Relaxed surfaces of LiMgSn2Ta3WO16 (P1)

Miller indices refer to the conventional cell with roughly a = 7.4 Å, b = 7.4 Å, c = 5.1 Å, alpha = 90.0°, beta = 90.0°, gamma = 100.9°. A slab's termination, or an adsorbate's site, needn't be the most stable one. Unless it was free, the lattice is the bulk crystal's, which may come from another functional.

A (201) slab (4 Li, 4 Mg, 64 O, 8 Sn, 12 Ta and 4 W atoms), relaxed in r2SCAN with the first 40 atoms held:
96
Lattice="7.4215 0 0 -1.3905 12.4357 0 0 0 26.2268" pbc="T T F"
O 0.274 3.21 10.873
O 3.16 9.428 10.92
Ta 2.79 1.37 11.283
Li 6.831 1.45 11.335
Sn 2.245 7.606 11.385
O 1.83 5.607 11.537
Ta 6.058 7.637 11.492
O 4.712 11.687 11.504
O 1.241 0.601 11.692
Ta -0.026 4.779 11.704
O 4.204 6.837 11.683
Sn 3.783 4.841 11.839
Mg -0.708 11.048 11.896
W 3.155 11.067 11.962
O 2.857 3.07 12.34
O 5.824 9.238 12.273
O 5.574 4.217 12.516
O 1.17 10.4 12.53
O 3.9 0.348 12.787
O -0.501 6.638 12.833
O 6.529 1.655 13.394
O 2.162 7.935 13.402
O 3.483 10.377 13.571
O 0.462 4.058 13.654
O -1.109 11.506 13.845
O 3.168 5.288 13.892
Ta 1.408 9.665 14.255
Li 5.448 9.745 14.307
Sn 2.253 3.466 14.357
O 1.837 1.467 14.509
Ta 6.066 3.497 14.464
O 4.719 7.546 14.476
Ta -0.018 0.639 14.676
O 4.212 2.697 14.655
O -0.142 8.897 14.664
Sn 3.791 0.701 14.811
Mg -0.7 6.907 14.868
W 3.163 6.927 14.934
O 5.832 5.098 15.245
O 1.475 11.366 15.312
O 3.69 6.951 7.336
O -0.882 9.78 7.422
O 3.747 3.834 7.543
O 0.644 12.023 7.7
O 0.177 7.156 7.786
O 4.509 1.043 8.006
Ta 2.984 5.417 8.33
O 4.228 10.712 8.303
O 1.317 4.684 8.384
O 1.883 9.534 8.409
Ta -1.08 11.562 8.413
O 6.182 3.309 8.47
Li -0.401 5.485 8.472
Sn 2.395 11.602 8.479
Sn 3.768 8.603 8.584
Ta 0.011 8.676 8.642
W 4.585 2.662 8.844
O 7.299 0.845 8.873
Mg 0.663 2.725 8.973
O 2.734 7.096 9.528
O 5.555 8.244 9.498
O 2.511 2.108 9.572
O 3.932 4.541 9.85
O -0.503 10.73 9.907
O 6.553 5.774 10.402
O 2.156 12.032 10.45
O 4.827 2.098 10.565
O 0.427 8.172 10.654
O 1.181 6.261 15.545
O 5.605 0.114 15.574
O 6.904 2.515 15.838
O 2.526 8.677 15.757
O 5.15 10.028 16.271
O 2.074 3.731 16.355
O 3.492 6.231 16.55
O -0.872 12.412 16.667
O 3.227 1.15 16.799
O 6.354 7.443 16.913
Li 5.506 5.706 17.117
Sn 0.944 11.808 17.244
Ta 1.349 5.64 17.353
Ta 4.714 11.923 17.54
Ta 5.834 9.063 17.622
O 0.484 9.873 17.749
Mg 6.584 2.871 17.759
O -0.205 4.775 17.796
Sn 2.373 8.971 17.754
O 2.824 11.073 17.821
W 2.989 2.951 17.911
O 4.71 3.29 18.014
O 1.499 7.271 18.294
O 6.136 1.057 18.39
O 4.176 8.512 18.408
O 2.42 4.543 18.636
O 5.616 10.811 18.72
O 2.302 1.845 19.057

A (010) slab (2 Li, 2 Mg, 32 O, 4 Sn, 6 Ta and 2 W atoms), relaxed in r2SCAN with the first 20 atoms held:
48
Lattice="5.0964 0 0 -0.0884 7.3813 0 0 0 29.3043" pbc="T T F"
O 4.71 1.805 11.931
O 2.947 5.569 11.92
O 2.051 3.117 12.703
O 0.325 6.965 12.713
Sn 1.218 5.127 12.949
W 1.327 1.345 13.035
O 2.826 0.518 13.523
O 4.602 4.186 13.558
O 0.559 1.647 14.563
O 2.122 5.277 14.742
Ta 3.844 4.226 15.439
Li 3.772 0.658 15.495
O 2.998 2.642 15.503
O 4.717 6.222 15.531
O 0.342 3.888 16.379
O 2.074 0.18 16.468
Mg 1.31 2.073 16.518
Ta 1.195 5.943 16.471
O 2.919 4.89 17.165
O 4.672 1.2 17.255
O 2.14 3.914 7.557
O 2.9 1.215 8.06
O 4.553 4.792 8.132
Ta 3.57 2.884 8.355
Li 3.498 6.602 8.358
O 0.257 2.482 8.959
Ta 1.065 4.544 9.028
O 1.775 6.219 9.049
Mg 1.261 0.734 9.318
O 4.49 7.226 9.93
O 2.803 3.409 10.005
O 0.383 4.554 11.011
O 2.196 0.875 11.091
Ta 3.717 7.37 11.55
Sn 3.82 3.629 11.763
O 0.362 5.943 18.243
O 2.226 2.319 18.338
Ta 3.786 1.432 18.812
Sn 3.787 4.992 19.061
O 4.722 3.187 19.246
O 2.892 6.978 19.241
O 2.055 4.541 20.049
O 0.398 0.991 20.051
Sn 1.123 6.509 20.06
W 1.308 2.756 20.445
O 2.817 1.884 20.795
O 4.68 5.6 20.789
O 0.669 3.049 21.979

A (1-10) slab (2 Li, 2 Mg, 32 O, 4 Sn, 6 Ta and 2 W atoms), relaxed in r2SCAN with the first 24 atoms held:
48
Lattice="5.0964 0 0 -0.0997 9.4419 0 0 0 25.0547" pbc="T T F"
O 2.908 1.295 10.285
O 4.705 3.403 10.275
O 2.726 6.019 10.294
O 4.61 8.066 10.277
W 1.227 6.922 10.623
Ta 1.184 2.5 10.657
Sn 3.701 9.418 11.514
Li 3.672 4.585 11.655
O 0.459 5.933 11.827
O 1.951 8.304 11.781
O 0.416 1.044 11.86
O 1.974 3.53 11.905
O 2.947 1.024 13.177
O 4.572 3.57 13.192
O 2.898 5.84 13.193
O 4.502 8.323 13.15
Mg 1.21 4.694 13.398
Sn 1.118 9.391 13.489
Ta 3.712 2.488 14.309
Ta 3.744 6.896 14.376
O 0.242 5.955 14.712
O 2.023 8.102 14.744
O 0.325 1.299 14.759
O 2.109 3.386 14.751
O 4.801 3.564 7.434
O 4.667 8.202 7.446
O 2.845 1.236 7.482
O 2.714 5.859 7.467
Mg 1.28 0.013 7.92
Sn 1.21 4.686 7.986
Ta 3.844 2.25 8.615
Ta 3.691 7.185 8.564
O 0.293 1.253 9.012
O 2.114 8.136 9.014
O 2.195 3.419 9.097
O 0.246 6.031 9.085
O 4.684 3.304 15.948
O 2.723 5.985 15.926
O 2.758 1.233 15.993
O 4.58 8.091 15.965
W 1.3 2.203 16.401
Ta 1.026 7.136 16.449
Sn 3.714 4.68 16.988
Li 3.413 9.164 17.014
O 2.174 3.514 17.48
O 0.479 1.312 17.608
O 0.106 5.773 17.589
O 1.923 8.115 17.619

A (021) slab (4 Li, 4 Mg, 64 O, 8 Sn, 12 Ta and 4 W atoms), relaxed in r2SCAN with the first 40 atoms held:
96
Lattice="7.3818 0 0 1.5045 12.5091 0 0 0 26.2419" pbc="T T F"
O 4.633 5.155 10.897
O 1.682 11.396 10.95
Ta 2.836 0.706 11.29
Mg 6.707 0.734 11.368
Sn 3.713 6.911 11.406
O 6.158 2.703 11.531
W 7.496 6.912 11.513
O 3.292 8.919 11.581
O 5.733 7.711 11.677
Ta 1.497 9.799 11.705
O 1.228 1.366 11.76
Sn 5.252 9.738 11.864
Li 0.77 3.317 11.962
Ta 4.584 3.443 11.983
O 7.185 5.401 12.309
O 4.327 11.491 12.377
O 2.6 4.118 12.58
O 7.077 10.309 12.591
O 0.96 7.838 12.778
O 3.909 1.692 12.851
O 6.504 0.377 13.412
O 3.574 6.602 13.391
O 4.941 4.188 13.674
O 1.925 10.481 13.677
O 7.62 3.028 13.92
O 4.694 9.296 13.867
Ta 2.897 4.847 14.26
Mg 6.768 4.875 14.339
Sn 3.774 11.051 14.376
O 6.219 6.844 14.502
W 7.557 11.053 14.483
O 1.849 0.551 14.551
O 5.794 11.852 14.648
Ta 7.435 1.43 14.676
O 1.289 5.506 14.73
Sn 3.809 1.37 14.835
Li 8.213 7.458 14.932
Ta 4.645 7.584 14.954
O 2.883 3.122 15.348
O 7.247 9.541 15.28
O 7.865 4.739 7.547
O 5.306 7.49 7.48
O 5.295 10.598 7.486
O 1.858 2.481 7.846
O 1.425 7.424 7.803
O 4.472 1.092 7.92
Ta 4.56 9.1 8.329
O 2.85 9.706 8.349
O 5.645 3.799 8.408
O 3.252 4.925 8.389
Sn 3.767 2.847 8.509
Mg 8.366 9.265 8.458
O 7.72 11.153 8.477
W 7.648 3.025 8.597
Ta 1.445 5.885 8.678
Sn 5.162 5.856 8.765
Ta 6.077 11.917 8.837
Li 2.247 11.772 9.031
O 7.062 1.461 9.143
O 4.061 7.395 9.528
O 7.002 6.284 9.602
O 4.055 12.43 9.611
O 5.428 9.96 9.882
O 0.884 3.831 10
O 3.49 2.49 10.443
O 8.002 8.78 10.386
O 4.883 0.024 10.626
O 1.833 6.368 10.669
O 5.665 1.915 15.595
O 2.69 8.288 15.609
O 3.984 5.799 15.803
O 8.374 11.955 15.782
O 6.603 4.424 16.333
O 3.608 10.815 16.354
O 5.021 8.354 16.648
O 3.397 0.823 16.673
O 0.506 1.99 16.671
O 7.599 7.028 17.174
Mg 6.832 8.967 17.235
Ta 2.915 8.894 17.396
Sn 2.378 2.398 17.485
W 6.091 2.448 17.52
Ta 7.278 5.344 17.74
O 1.253 9.583 17.743
O 4.347 3.294 17.755
Sn 3.785 5.452 17.758
O 6.176 10.961 17.847
Li 7.976 11.505 17.821
O 1.943 4.453 17.91
Ta 4.498 11.671 17.91
O 5.908 0.946 18.321
O 3.01 7.203 18.293
O 5.593 5.719 18.557
O 6.986 3.42 18.725
O 3.703 10.199 18.747
O 2.331 0.807 18.806

A (100) slab (4 Li, 4 Mg, 64 O, 8 Sn, 12 Ta and 4 W atoms), relaxed in r2SCAN with the first 42 atoms held:
96
Lattice="7.4215 0 0 -0.0155 10.1927 0 0 0 29.4041" pbc="T T F"
O 7.207 2.109 12.103
O 7.199 7.206 12.103
O 3.545 0.392 12.26
O 3.537 5.488 12.26
Mg 0.675 3.799 12.851
W 4.538 3.776 12.917
O 6.094 4.547 12.906
Mg 0.667 8.895 12.851
W 4.53 8.873 12.917
O 6.087 9.643 12.906
O 2.553 2.903 12.99
O 2.545 8 12.99
O 1.241 0.438 13.846
O 4.866 2.278 13.821
O 1.233 5.534 13.846
O 4.858 7.374 13.821
Ta 2.79 1.3 13.962
Ta 2.783 6.396 13.962
Li 6.831 1.335 14.051
Li 6.823 6.431 14.051
O 3.892 4.689 14.588
O 3.885 9.786 14.588
O 0.274 3.034 14.702
O 0.266 8.131 14.702
O 6.529 0.301 15.843
O 2.857 2.066 15.812
O 6.521 5.398 15.843
O 2.85 7.162 15.812
Ta 7.396 3.824 16.292
Ta 7.388 8.921 16.292
Sn 3.783 3.796 16.438
Sn 3.775 8.892 16.438
O 5.574 2.894 16.624
O 1.83 4.595 16.64
O 5.566 7.99 16.624
O 1.822 9.691 16.64
O 4.212 0.412 17.475
O 0.462 2.101 17.456
O 4.204 5.509 17.475
O 0.454 7.197 17.456
Sn 2.253 1.211 17.682
Sn 2.245 6.307 17.682
O 1.578 3.311 7.227
O 0.466 0.241 8.59
O 4.198 2.188 8.632
O 0.424 5.474 8.642
O 4.169 7.339 8.626
Ta 1.388 3.895 8.832
O 6.928 2.952 9.309
Sn 5.073 3.788 9.278
O 3.212 4.712 9.268
O 7.001 8.046 9.346
Sn 5.143 8.848 9.34
Ta 1.303 9.09 9.436
O 3.178 9.765 9.366
O 1.792 2.152 10.127
O 5.639 0.428 10.176
O 5.576 5.51 10.187
O 1.805 7.242 10.191
Sn 3.636 1.309 10.367
Sn 3.622 6.371 10.363
Ta 7.401 1.422 10.462
Ta 0.018 6.236 10.559
O 0.889 4.714 11.09
O 0.909 9.887 11.068
O 4.552 3.019 11.152
O 4.536 8.105 11.164
Ta 6.054 1.19 17.775
Ta 6.048 6.279 17.776
O 6.9 4.671 18.251
O 6.897 9.777 18.266
O 3.164 2.902 18.364
O 3.182 8.006 18.382
O 2.009 0.168 19.372
O 5.888 1.974 19.402
O 2.159 5.247 19.409
O 5.9 7.064 19.406
Mg 6.779 3.743 19.997
Mg 6.801 8.793 19.998
O 4.737 4.293 20.247
O 4.722 9.376 20.202
W 3.068 3.722 20.295
O 1.209 7.84 20.312
W 3.122 8.573 20.344
O 1.082 2.724 20.358
Li 5.164 0.974 20.885
Ta 1.492 0.973 20.99
Li 5.362 6.02 20.989
O 3.372 2.052 21.077
O 7.262 0.246 21.229
O 7.143 5.285 21.205
O 3.55 7.078 21.164
Ta 1.319 6.183 21.48
O 2.58 9.696 21.738
O 2.502 4.565 21.803
O 1.126 6.906 23.039

A (10-1) slab (3 Li, 3 Mg, 48 O, 6 Sn, 9 Ta and 3 W atoms), relaxed in r2SCAN with the first 34 atoms held:
72
Lattice="7.4215 0 0 -1.3673 8.916 0 0 0 29.2162" pbc="T T F"
Sn 3.798 6.172 11.846
O 1.249 3.053 11.941
Ta -0.01 6.037 11.908
O 3.908 4.147 12.196
O 5.589 6.848 12.472
O 0.478 7.986 12.633
O 3.552 1.789 12.9
Sn 2.268 8.688 13.225
Ta -1.34 8.794 13.195
O 6.11 2.862 13.291
O 0.29 5.203 13.476
O 2.873 6.67 13.618
Mg 0.69 3.253 13.93
W 4.554 3.32 13.911
O 5.595 0.068 13.995
O 0.89 1.218 14.196
O 2.568 3.887 14.579
O 4.882 4.927 14.604
O -0.877 7.722 15.035
Li -0.575 5.663 15.237
O 1.853 8.836 15.225
Ta 2.806 5.611 15.317
O 4.559 2.275 15.548
O -0.199 3.627 15.74
Sn 5.174 0.221 15.992
Ta 1.365 0.086 16.053
O 1.257 6.018 16.086
O 3.916 7.112 16.341
O 6.964 0.897 16.617
O 1.853 2.035 16.778
O 3.56 4.754 17.046
Ta 0.035 2.843 17.34
Sn 3.643 2.737 17.371
O 6.118 5.827 17.436
O 5.23 5.67 7.614
O 0.655 5.44 8.241
O 2.315 7.907 8.812
Ta 6.321 5.705 8.997
O 6.169 0.151 9.123
Sn 2.378 5.818 9.12
O 2.648 3.864 9.583
W 4.571 0.262 9.832
O 4.247 6.079 9.918
Mg 0.672 0.207 9.963
O -0.566 7.231 9.959
O 2.501 0.992 10.191
O 4.736 2.025 10.3
O 6.602 4.715 10.753
Ta 2.801 2.733 11.057
O 1.799 6.039 11.108
Li 6.708 2.718 11.41
O 3.291 8.296 11.452
O 7.207 0.749 11.604
O 0.223 8.111 17.605
O 4.135 0.682 17.691
Mg 0.777 6.208 17.967
O 5.626 2.924 18.076
W 4.567 6.178 18.229
O 0.821 4.227 18.452
O 2.618 6.76 18.731
O 4.882 7.797 18.992
O 0.552 1.698 19.173
O 3.179 2.921 19.308
Li -0.586 8.777 19.33
Ta 2.804 8.633 19.39
O 4.701 5.072 19.638
Sn 5.082 3.032 20.095
O 1.205 8.652 20.116
Ta 1.136 3.115 20.232
O 5.094 1.063 20.396
O 6.788 3.554 20.906
O 2.103 2.882 21.671

A (01-2) slab (5 Li, 5 Mg, 80 O, 10 Sn, 15 Ta and 5 W atoms), relaxed in r2SCAN with the first 52 atoms held:
120
Lattice="7.3818 0 0 2.7038 15.4663 0 0 0 28.8263" pbc="T T F"
O 1.56 5.806 11.766
O 4.553 11.393 11.966
O 3.931 14.302 11.97
O 4.205 4.461 12.255
W 7.435 2.317 12.422
Sn 3.652 2.419 12.391
O 3.921 7.397 12.44
O 3.513 0.427 12.648
O 6.613 13.345 12.588
O 6.263 6.366 12.811
Sn 6.513 11.35 12.831
Ta 2.757 11.519 12.845
O 5.955 9.303 12.965
O 5.672 2.382 13.235
O 8.862 14.894 13.191
Ta 4.218 5.987 13.608
O 8.507 8.015 13.595
O 8.337 10.811 13.582
O 0.899 1.36 13.664
Mg 8.09 5.919 13.656
O 7.887 3.857 13.883
Li 3.474 14.652 13.9
Ta 7.288 14.666 14.027
O 3.186 9.816 14.05
O 2.942 12.69 14.169
O 3.231 2.812 14.369
O 2.61 5.72 14.372
O 5.587 11.346 14.657
W 8.817 9.201 14.825
Sn 5.035 9.304 14.793
O 5.303 14.281 14.842
O 5.292 4.763 14.99
O 4.895 7.311 15.051
Sn 5.191 2.768 15.234
Ta 1.436 2.937 15.248
O 7.645 13.251 15.213
O 4.633 0.721 15.368
O 7.54 6.312 15.593
O 7.054 9.266 15.638
O 7.016 2.229 15.985
Ta 5.601 12.871 16.01
O 9.889 14.899 15.998
O 2.281 8.245 16.066
Mg 9.472 12.804 16.059
Li 2.153 6.07 16.303
O 1.887 10.741 16.286
Ta 5.966 6.084 16.429
O 1.864 1.234 16.453
O 1.621 4.108 16.571
O 4.614 9.696 16.771
O 3.993 12.604 16.775
O 4.266 2.764 17.06
O 4.927 1.018 7.835
O 6.265 7.568 7.769
O 3.043 7.671 8.236
O 4.991 10.066 8.203
Mg 8.197 7.578 8.501
Ta 4.769 8.168 8.611
O 8.355 9.643 8.805
O 8.101 5.667 9.057
O 2.874 11.522 9.401
Ta 4.465 0.856 9.495
O 3.226 4.495 9.669
O 2.66 0.372 9.88
Sn 4.882 11.065 9.886
O 5.371 13.005 9.887
O 5.236 6.557 10.134
W 8.798 10.702 10.106
O 7.738 14.754 10.35
Sn 5.057 4.594 10.438
Ta 1.449 4.699 10.371
O 4.862 9.033 10.456
O 4.654 2.465 10.587
O 7.564 7.995 10.774
O 6.992 11.05 10.796
O 6.94 3.887 10.986
Ta 5.544 14.361 11.133
O 7.054 1.092 11.25
O 2.201 9.762 11.373
Mg 9.401 14.431 11.369
O 9.16 12.403 11.534
O 1.784 2.869 11.644
Ta 5.973 7.799 11.585
Li 2.029 7.756 11.706
O 6.786 11.723 17.079
W 7.479 0.646 17.174
Sn 3.696 0.715 17.186
O 6.279 14.135 17.527
O 4.113 5.802 17.579
Sn 6.554 9.838 17.64
O 6.361 4.658 17.677
O 6.065 7.692 17.69
Ta 2.836 9.81 17.695
O 5.719 0.628 17.972
O 8.927 13.003 18.114
Mg 0.887 4.247 18.401
O 8.32 9.161 18.434
O 3.601 15.148 18.469
Li 3.354 12.826 18.553
O 0.536 2.277 18.718
Ta 4.472 4.072 18.679
Ta 7.273 12.88 18.782
O 3.147 8.196 18.934
O 3.276 10.998 18.911
O 8.339 6.122 19.135
O 3.189 0.856 19.173
O 2.73 3.926 19.18
Sn 4.738 7.108 19.162
O 6.719 11.158 19.381
W 8.141 7.752 19.767
Sn 5.2 0.692 19.97
Ta 1.3 1.194 20.012
O 5.042 2.688 19.978
O 4.901 5.39 20.079
O 6.38 7.924 20.228
O 7.361 14.235 20.157
O 7.029 0.545 20.746
Li 3.243 3.418 21.014
O 1.585 7.885 21.247
O 2.028 2.095 21.363

A (011) slab (3 Li, 3 Mg, 48 O, 6 Sn, 9 Ta and 3 W atoms), relaxed in r2SCAN with the first 26 atoms held:
72
Lattice="7.3818 0 0 1.4435 8.8799 0 0 0 27.2212" pbc="T T F"
O 1.228 0.749 11.402
O 6.158 2.086 11.634
O 4.633 4.608 11.857
O 1.864 5.789 12.074
Li 0.77 2.52 12.246
Ta 4.584 2.631 12.308
O 3.909 0.691 12.54
O 7.948 8.143 12.629
Sn 3.713 6.092 12.924
W 7.496 6.058 13.025
O 2.6 3.068 13.097
O 7.185 4.367 13.27
O 5.733 6.756 13.448
O 3.292 7.927 13.761
O 7.62 1.592 13.995
O 4.941 2.768 14.15
Ta 1.497 8.714 14.172
Sn 5.252 8.603 14.302
O 8.341 6.507 14.527
O 3.574 5.137 14.691
Ta 2.897 3.193 14.923
Mg 6.768 3.193 15.007
O 5.634 0.018 15.178
O 2.883 1.204 15.371
O 1.289 3.657 15.587
O 6.219 4.994 15.819
O 7.6 8.35 7.384
O 4.347 1.643 7.622
O 1.738 2.982 8.02
Ta 6.043 8.616 8.19
Li 1.926 8.737 8.175
O 5.365 6.796 8.373
O 7.841 5.194 8.573
Sn 3.666 3.047 8.765
O 2.493 0.159 8.931
W 7.583 3.224 8.988
O 7.103 1.53 9.059
O 5.634 3.873 9.083
O 3.215 4.985 9.454
O 1.628 7.583 9.74
Sn 5.186 5.709 9.995
Ta 1.448 5.834 10.01
O 6.368 8.817 10.012
O 3.482 2.223 10.573
O 0.882 3.576 10.558
Ta 2.826 0.256 10.732
Mg 6.727 0.324 10.811
O 7.013 6.011 11.019
O 4.247 7.147 11.175
O 4.691 7.53 16.054
Li 8.239 5.389 16.293
O 1.924 8.706 16.278
Ta 4.643 5.562 16.448
O 6.585 2.161 16.738
O 3.986 3.616 16.696
Sn 2.355 0.131 17.206
W 6.083 0.069 17.172
O 2.562 5.907 17.201
O 7.183 7.265 17.458
O 4.366 0.828 17.702
O 1.953 1.914 18.243
O 7.723 4.358 18.195
Ta 7.35 2.61 18.341
O 5.01 5.705 18.309
Sn 3.869 2.815 18.51
O 6.962 0.505 18.658
O 3.581 7.919 18.847
Mg 6.914 5.953 18.903
Ta 2.838 6.124 18.986
O 5.716 2.787 19.314
O 3.135 4.268 19.607
O 1.22 6.435 19.762
